Relaxed surfaces of Ti3RuPd4 (P4/mmm)

Miller indices refer to the conventional cell with roughly a = 3.2 Å, c = 12.1 Å. A slab's termination, or an adsorbate's site, needn't be the most stable one. Unless it was free, the lattice is the bulk crystal's, which may come from another functional.

A (111) slab (20 Pd, 5 Ru and 15 Ti atoms), relaxed in r2SCAN with the first 16 atoms held:
40
Lattice="4.4989 0 0 2.2495 12.0853 0 0 0 25.4367" pbc="T T F"
Pd 2.249 8.225 10.625
Pd 4.499 9.883 10.939
Ti 2.249 11.248 11.198
Pd 2.249 0.527 11.456
Pd 4.499 2.186 11.77
Ti 2.249 3.488 12.017
Ru 4.499 4.996 12.303
Ti 2.249 6.504 12.588
Pd 4.499 7.806 12.835
Pd 2.249 9.464 13.149
Ti 4.499 10.829 13.408
Pd 4.499 0.109 13.666
Pd 2.249 1.767 13.98
Ti 4.499 3.07 14.227
Ru 2.249 4.577 14.513
Ti 4.499 6.085 14.798
Pd 4.499 3.077 7.523
Ti 2.25 4.504 7.744
Ru 4.499 5.828 8.185
Ti 2.249 7.297 8.208
Pd 4.499 8.644 8.458
Pd 2.249 10.298 8.798
Ti 4.499 11.714 8.992
Pd 4.499 0.906 9.268
Pd 2.25 2.568 9.471
Ti 4.499 3.931 9.859
Ru 2.25 5.414 10.141
Ti 4.499 6.93 10.387
Pd 2.249 7.377 15.074
Pd 4.499 9.066 15.375
Ti 2.249 10.406 15.62
Pd 4.499 11.807 16.037
Pd 4.499 1.39 16.199
Ti 2.25 2.704 16.428
Ru 4.5 4.204 16.444
Ti 2.25 5.569 16.938
Pd 4.499 6.963 17.205
Pd 2.25 8.594 17.551
Ti 4.499 9.886 17.767
Pd 2.249 11.313 17.927

A (112) slab (20 Pd, 5 Ru and 15 Ti atoms), relaxed in r2SCAN:
40
Lattice="4.4989 0 0 0 12.6978 0 0 0 25.141" pbc="T T F"
Pd 0 2.953 7.508
Ti 2.249 4.302 8.006
Pd 0 10.601 8.04
Ti 2.249 12.043 8.404
Ru 0 5.508 8.684
Pd 0 0.512 8.835
Ti 2.249 7.006 8.932
Pd 2.249 2.082 9.337
Pd 0 8.202 9.365
Pd 2.249 9.831 9.816
Ti 0 3.354 9.971
Ru 2.249 4.758 10.542
Ti 0 11.113 10.468
Pd 2.249 12.414 10.922
Ti 0 6.195 11.052
Pd 0 1.257 11.522
Pd 2.249 7.469 11.475
Ti 2.249 2.51 11.986
Pd 0 9.029 12.056
Ru 0 3.958 12.57
Ti 2.249 10.307 12.57
Pd 0 11.585 13.085
Ti 2.249 5.406 13.155
Pd 0 6.659 13.619
Pd 2.249 0.447 13.666
Ti 0 1.721 14.089
Pd 2.249 8.2 14.219
Ru 2.249 3.158 14.599
Ti 0 9.501 14.673
Ti 0 4.562 15.17
Pd 2.249 10.783 15.325
Pd 2.249 5.833 15.804
Pd 0 12.412 15.776
Ti 2.249 0.91 16.209
Pd 0 7.404 16.306
Ru 0 2.408 16.457
Ti 2.249 8.571 16.737
Ti 2.249 3.614 17.135
Pd 0 10.013 17.101
Pd 0 4.963 17.633
